Relaxed surfaces of Rb2CsVSe3S (Pnma)

Miller indices refer to the conventional cell with roughly a = 9.9 Å, b = 11.0 Å, c = 9.7 Å. A slab's termination, or an adsorbate's site, needn't be the most stable one. Unless it was free, the lattice is the bulk crystal's, which may come from another functional.

A (010) slab (4 Cs, 8 Rb, 4 S, 12 Se and 4 V atoms), relaxed in r2SCAN+rVV10:
32
Lattice="9.7632 0 0 0 9.9434 0 0 0 26.2971" pbc="T T F"
Rb 6.978 4.541 8.292
Rb 7.666 9.512 8.292
Se 0.396 3.275 8.544
Se 4.486 8.247 8.544
Cs 3.793 1.466 10.339
Cs 1.089 6.438 10.339
Se 0.525 0.049 10.4
S 7.29 2.067 10.368
V 9.447 2.179 10.388
Se 4.356 5.021 10.4
S 7.355 7.039 10.368
V 5.198 7.15 10.388
Se 0.393 3.239 12.276
Se 4.489 8.211 12.276
Rb 6.919 4.545 12.665
Rb 7.726 9.517 12.665
Rb 2.037 0.427 13.632
Rb 2.845 5.398 13.632
Se 5.275 1.732 14.022
Se 9.37 6.704 14.022
V 4.566 2.793 15.909
S 2.408 2.904 15.929
Se 5.407 4.923 15.897
V 0.316 7.765 15.909
S 2.474 7.876 15.929
Se 9.238 9.894 15.897
Cs 8.675 3.505 15.958
Cs 5.97 8.477 15.958
Se 5.277 1.696 17.753
Se 9.367 6.668 17.753
Rb 2.097 0.431 18.005
Rb 2.785 5.403 18.005

A (010) slab with H added as an adsorbate (4 Cs, 1 H, 8 Rb, 4 S, 12 Se and 4 V atoms, net moment 1 μB), relaxed in r2SCAN+rVV10 with the first 16 atoms held:
33
Lattice="9.7632 0 0 0 9.9434 0 0 0 26.2971" pbc="T T F"
Rb 6.978 4.541 7.042
Rb 7.666 9.512 7.042
Se 0.396 3.275 7.294
Se 4.486 8.247 7.294
Se 0.525 0.049 9.15
Cs 3.793 1.466 9.089
S 7.29 2.067 9.118
V 9.447 2.179 9.138
Se 4.356 5.021 9.15
Cs 1.089 6.438 9.089
S 7.355 7.039 9.118
V 5.198 7.15 9.138
Se 0.393 3.239 11.026
Se 4.489 8.211 11.026
Rb 6.919 4.545 11.415
Rb 7.726 9.517 11.415
Rb 2.036 0.481 12.434
Rb 2.865 5.353 12.446
Se 5.293 1.711 12.737
Se 9.369 6.728 12.756
V 4.66 2.799 14.64
Cs 8.848 3.566 14.589
Cs 5.916 8.402 14.59
V 0.278 7.789 14.653
S 2.434 7.918 14.678
Se 9.155 9.907 14.658
Se 5.509 4.924 14.759
S 2.454 2.857 14.893
Se 9.351 6.682 16.495
H 6.609 1.271 16.582
Se 5.156 1.515 16.659
Rb 1.928 0.347 16.846
Rb 2.794 5.453 16.756

A (010) slab with H added as an adsorbate (4 Cs, 1 H, 8 Rb, 4 S, 12 Se and 4 V atoms, net moment 1 μB), relaxed in r2SCAN+rVV10 with the first 16 atoms held:
33
Lattice="9.7632 0 0 0 9.9434 0 0 0 26.2971" pbc="T T F"
Rb 6.978 4.541 7.042
Rb 7.666 9.512 7.042
Se 0.396 3.275 7.294
Se 4.486 8.247 7.294
Se 0.525 0.049 9.15
Cs 3.793 1.466 9.089
S 7.29 2.067 9.118
V 9.447 2.179 9.138
Se 4.356 5.021 9.15
Cs 1.089 6.438 9.089
S 7.355 7.039 9.118
V 5.198 7.15 9.138
Se 0.393 3.239 11.026
Se 4.489 8.211 11.026
Rb 6.919 4.545 11.415
Rb 7.726 9.517 11.415
Rb 2.036 0.442 12.376
Rb 2.88 5.382 12.419
Se 5.302 1.709 12.77
Se 9.38 6.705 12.761
Cs 8.682 3.513 14.633
V 0.305 7.785 14.642
Cs 5.996 8.321 14.618
Se 9.2 9.898 14.622
V 4.507 2.757 14.653
S 2.464 7.923 14.671
S 2.349 2.855 14.807
Se 5.434 4.889 14.788
Se 9.35 6.704 16.497
Se 5.386 1.479 16.559
Rb 2.734 5.466 16.727
Rb 1.973 0.368 16.814
H 5.514 2.543 17.568

A (010) slab with H added as an adsorbate (4 Cs, 1 H, 8 Rb, 4 S, 12 Se and 4 V atoms, net moment 1 μB), relaxed in r2SCAN+rVV10 with the first 16 atoms held:
33
Lattice="9.7632 0 0 0 9.9434 0 0 0 26.2971" pbc="T T F"
Rb 6.978 4.541 7.042
Rb 7.666 9.512 7.042
Se 0.396 3.275 7.294
Se 4.486 8.247 7.294
Se 0.525 0.049 9.15
Cs 3.793 1.466 9.089
S 7.29 2.067 9.118
V 9.447 2.179 9.138
Se 4.356 5.021 9.15
Cs 1.089 6.438 9.089
S 7.355 7.039 9.118
V 5.198 7.15 9.138
Se 0.393 3.239 11.026
Se 4.489 8.211 11.026
Rb 6.919 4.545 11.415
Rb 7.726 9.517 11.415
Rb 2.91 5.458 12.285
Rb 1.97 0.377 12.373
Se 5.185 1.72 12.737
Se 9.407 6.628 12.819
H 1.816 4.217 14.51
Se 5.292 4.991 14.618
V 4.542 2.768 14.664
S 2.209 2.943 14.747
V 0.333 7.704 14.705
S 2.48 7.861 14.709
Cs 5.934 8.478 14.729
Se 9.213 9.826 14.689
Cs 8.447 3.461 14.869
Se 5.122 1.721 16.604
Se 9.455 6.584 16.566
Rb 1.991 0.373 16.844
Rb 2.941 5.451 16.913
